Relaxed structures from a DFT study of cyclo[CH2CH2CH2CHCHCH] adsorbed on Ru/Si-terminated CsCl-type RuSi(110)

They can include metastable forms and reference structures, such as a clean host or a free molecule. Learned potentials proposed many of the starting structures, and made any amorphous part.

A slab (C6H9Ru32Si32), relaxed in rev-vdW-DF2 with the first 32 atoms held:
79
Lattice="10.1525 0 0 -3.3842 9.5719 0 0 0 25" pbc="T T F"
Ru 0.846 1.196 6
Si 3.384 1.196 6
Ru 5.922 1.196 6
Si 8.46 1.196 6
Si 0 3.59 6
Ru 2.538 3.59 6
Si 5.076 3.59 6
Ru 7.614 3.59 6
Ru -0.846 5.982 6
Si 1.692 5.982 6
Ru 4.23 5.982 6
Si 6.768 5.982 6
Si -1.692 8.375 6
Ru 0.846 8.375 6
Si 3.384 8.375 6
Ru 5.922 8.375 6
Si 0 0 8.072
Ru 2.538 0 8.072
Si 5.076 0 8.072
Ru 7.614 0 8.072
Ru -0.846 2.393 8.072
Si 1.692 2.393 8.072
Ru 4.23 2.393 8.072
Si 6.768 2.393 8.072
Si -1.692 4.786 8.072
Ru 0.846 4.786 8.072
Si 3.384 4.786 8.072
Ru 5.922 4.786 8.072
Ru -2.538 7.179 8.072
Si 0 7.179 8.072
Ru 2.538 7.179 8.072
Si 5.076 7.179 8.072
Ru 0.892 1.163 10.131
Ru 5.891 1.219 10.111
Ru 2.564 3.576 10.107
Ru 7.611 3.588 10.085
Ru -0.843 5.987 10.09
Ru 4.231 5.979 10.083
Ru 0.81 8.399 10.12
Ru 5.928 8.381 10.088
Si 3.389 1.194 10.248
Si 8.457 1.201 10.172
Si -0.015 3.603 10.182
Si 5.088 3.605 10.192
Si 1.692 5.981 10.173
Si 6.768 5.98 10.165
Si -1.701 8.363 10.211
Si 3.394 8.37 10.181
Ru 7.628 0.021 12.113
Si 1.63 2.448 12.133
Ru 9.29 2.377 12.117
Ru 0.85 4.811 12.127
Ru 5.93 4.795 12.12
Ru 7.586 7.149 12.123
Ru 2.536 7.156 12.111
Si 1.734 9.551 12.168
Ru 4.199 2.379 12.264
Si 6.755 2.405 12.293
Si -1.678 4.765 12.287
Si 3.399 4.795 12.277
Si -0.01 7.169 12.267
Si 5.056 7.191 12.277
Ru -0.8 9.541 12.315
Si 6.771 9.556 12.264
C 2.627 1.146 14.382
C 3.756 2.096 14.445
H 2.431 9.555 14.43
H 1.62 1.574 14.459
C -0.616 9.336 14.627
H 3.4 3.099 14.714
H -1.536 8.788 14.849
H 0.898 7.809 14.989
C 5.209 0.171 15.335
H 5.764 2.265 15.274
C 4.858 1.654 15.408
C 0.609 8.812 15.351
H 2.496 9.477 16.169
H 4.486 1.876 16.43
H 0.282 8.663 16.399

A slab (C6H9Ru32Si32), relaxed in rev-vdW-DF2 with the first 32 atoms held:
79
Lattice="10.1525 0 0 -3.3842 9.5719 0 0 0 25" pbc="T T F"
Ru 0.846 1.196 6
Si 3.384 1.196 6
Ru 5.922 1.196 6
Si 8.46 1.196 6
Si 0 3.59 6
Ru 2.538 3.59 6
Si 5.076 3.59 6
Ru 7.614 3.59 6
Ru -0.846 5.982 6
Si 1.692 5.982 6
Ru 4.23 5.982 6
Si 6.768 5.982 6
Si -1.692 8.375 6
Ru 0.846 8.375 6
Si 3.384 8.375 6
Ru 5.922 8.375 6
Si 0 0 8.072
Ru 2.538 0 8.072
Si 5.076 0 8.072
Ru 7.614 0 8.072
Ru -0.846 2.393 8.072
Si 1.692 2.393 8.072
Ru 4.23 2.393 8.072
Si 6.768 2.393 8.072
Si -1.692 4.786 8.072
Ru 0.846 4.786 8.072
Si 3.384 4.786 8.072
Ru 5.922 4.786 8.072
Ru -2.538 7.179 8.072
Si 0 7.179 8.072
Ru 2.538 7.179 8.072
Si 5.076 7.179 8.072
Ru 0.84 1.192 10.088
Ru 5.955 1.175 10.119
Ru 2.536 3.594 10.084
Ru 7.612 3.587 10.09
Ru -0.842 5.985 10.087
Ru 4.205 5.996 10.108
Ru 0.878 8.355 10.112
Ru 5.881 8.405 10.127
Si 3.373 1.202 10.182
Si 8.47 1.209 10.207
Si 0.001 3.59 10.167
Si 5.075 3.592 10.175
Si 1.682 5.965 10.193
Si 6.781 5.971 10.182
Si -1.689 8.374 10.174
Si 3.383 8.375 10.248
Ru -0.822 2.419 12.123
Ru 4.228 2.418 12.117
Ru 0.837 4.774 12.123
Ru 5.92 4.763 12.127
Si 5.136 7.13 12.139
Ru -2.522 7.193 12.119
Ru -0.86 9.556 12.118
Si 5.029 0.033 12.166
Si -0.001 0.011 12.269
Ru 7.583 0.03 12.295
Si 1.709 2.38 12.277
Si 6.78 2.402 12.261
Si 3.372 4.784 12.281
Si 8.447 4.803 12.279
Si 0.009 7.167 12.277
Ru 2.555 7.184 12.253
C 3.998 8.363 14.393
C 2.777 7.562 14.461
H 4.947 7.818 14.476
C 7.41 0.191 14.599
H 5.505 1.301 14.641
H 0.852 8.64 14.573
H 8.39 0.614 14.839
H 2.992 6.543 14.807
C 1.62 8.209 15.24
C 6.231 0.827 15.326
H 1.102 7.425 15.815
H 6.611 1.64 15.965
C 2.112 9.337 16.156
H 4.639 0.221 16.677
H 2.79 8.934 16.928

A slab (C6H9Ru32Si32), relaxed in rev-vdW-DF2 with the first 32 atoms held:
79
Lattice="10.1525 0 0 -3.3842 9.5719 0 0 0 25" pbc="T T F"
Ru 0.846 1.196 6
Si 3.384 1.196 6
Ru 5.922 1.196 6
Si 8.46 1.196 6
Si 0 3.59 6
Ru 2.538 3.59 6
Si 5.076 3.59 6
Ru 7.614 3.59 6
Ru -0.846 5.982 6
Si 1.692 5.982 6
Ru 4.23 5.982 6
Si 6.768 5.982 6
Si -1.692 8.375 6
Ru 0.846 8.375 6
Si 3.384 8.375 6
Ru 5.922 8.375 6
Si 0 0 8.072
Ru 2.538 0 8.072
Si 5.076 0 8.072
Ru 7.614 0 8.072
Ru -0.846 2.393 8.072
Si 1.692 2.393 8.072
Ru 4.23 2.393 8.072
Si 6.768 2.393 8.072
Si -1.692 4.786 8.072
Ru 0.846 4.786 8.072
Si 3.384 4.786 8.072
Ru 5.922 4.786 8.072
Ru -2.538 7.179 8.072
Si 0 7.179 8.072
Ru 2.538 7.179 8.072
Si 5.076 7.179 8.072
Ru 0.866 1.189 10.102
Ru 5.898 1.241 10.091
Ru 2.572 3.566 10.118
Ru 7.625 3.589 10.091
Ru -0.857 5.98 10.081
Ru 4.232 5.978 10.087
Ru 0.833 8.363 10.061
Ru 5.916 8.378 10.079
Si 3.417 1.177 10.238
Si 8.463 1.195 10.175
Si -0.013 3.593 10.184
Si 5.073 3.592 10.21
Si 1.685 5.988 10.169
Si 6.772 5.981 10.164
Si -1.688 8.369 10.178
Si 3.357 8.386 10.194
Ru 7.587 0.009 12.109
Ru -0.836 2.374 12.133
Ru 0.837 4.805 12.112
Ru 5.952 4.797 12.118
Ru 2.53 7.159 12.126
Ru 7.594 7.178 12.113
Si 1.673 2.42 12.183
Si 6.767 2.373 12.176
Si 3.381 4.799 12.242
Si 5.072 7.182 12.247
Ru -0.813 9.53 12.156
Ru 4.189 2.402 12.299
Si -1.676 4.794 12.285
Si 0.014 7.183 12.263
Si 6.743 9.558 12.259
Si 1.703 9.489 12.767
H -1.063 9.565 14.168
C 4.955 1.916 14.496
H 5.859 2.522 14.608
C 3.719 2.561 14.627
C 5.102 0.424 14.659
H 3.743 3.643 14.789
H 1.58 2.223 14.891
H 6.098 0.176 15.056
C 2.623 0.339 15.204
C 2.548 1.857 15.276
H 0.645 8.273 15.434
C 0.625 9.372 15.529
H -1.531 9.452 15.846
H 2.568 2.158 16.343
H 4.226 0.029 16.59

A slab (C6H9Ru32Si32), relaxed in rev-vdW-DF2 with the first 32 atoms held:
79
Lattice="10.1525 0 0 -3.3842 9.5719 0 0 0 25" pbc="T T F"
Ru 0.846 1.196 6
Si 3.384 1.196 6
Ru 5.922 1.196 6
Si 8.46 1.196 6
Si 0 3.59 6
Ru 2.538 3.59 6
Si 5.076 3.59 6
Ru 7.614 3.59 6
Ru -0.846 5.982 6
Si 1.692 5.982 6
Ru 4.23 5.982 6
Si 6.768 5.982 6
Si -1.692 8.375 6
Ru 0.846 8.375 6
Si 3.384 8.375 6
Ru 5.922 8.375 6
Si 0 0 8.072
Ru 2.538 0 8.072
Si 5.076 0 8.072
Ru 7.614 0 8.072
Ru -0.846 2.393 8.072
Si 1.692 2.393 8.072
Ru 4.23 2.393 8.072
Si 6.768 2.393 8.072
Si -1.692 4.786 8.072
Ru 0.846 4.786 8.072
Si 3.384 4.786 8.072
Ru 5.922 4.786 8.072
Ru -2.538 7.179 8.072
Si 0 7.179 8.072
Ru 2.538 7.179 8.072
Si 5.076 7.179 8.072
Ru 0.858 1.195 10.099
Ru 5.898 1.219 10.112
Ru 2.572 3.571 10.113
Ru 7.617 3.587 10.093
Ru -0.843 5.984 10.084
Ru 4.229 5.984 10.092
Ru 0.838 8.388 10.1
Ru 5.925 8.378 10.085
Si 3.377 1.193 10.216
Si 8.464 1.198 10.18
Si -0.002 3.585 10.183
Si 5.085 3.596 10.204
Si 1.692 5.984 10.177
Si 6.769 5.981 10.171
Si -1.698 8.369 10.18
Si 3.385 8.371 10.183
Ru 7.624 0 12.117
Ru 9.3 2.384 12.136
Ru 0.846 4.786 12.112
Ru 5.932 4.799 12.123
Ru 2.527 7.179 12.13
Ru 7.607 7.162 12.117
Si 5.097 0.004 12.217
Si 3.389 4.803 12.225
Ru -0.87 9.558 12.153
Si 1.667 2.392 12.26
Ru 4.219 2.377 12.26
Si 6.765 2.385 12.258
Si -1.683 4.782 12.272
Si -0.009 7.154 12.255
Si 5.069 7.185 12.278
Si 6.756 9.561 12.274
H -0.642 9.537 14.192
C 4.129 2.391 14.548
H 5.007 3.028 14.726
H 2.849 4.164 14.817
H 5.116 0.46 14.886
C 2.899 3.079 14.968
C 2.985 0.239 15.263
C 4.27 1.053 15.271
H 0.845 0.569 15.446
C 1.842 2.468 15.554
C 1.788 0.998 15.839
H -0.265 8.835 15.755
H 0.98 3.07 15.857
H 4.513 1.279 16.331
H 1.734 0.847 16.935
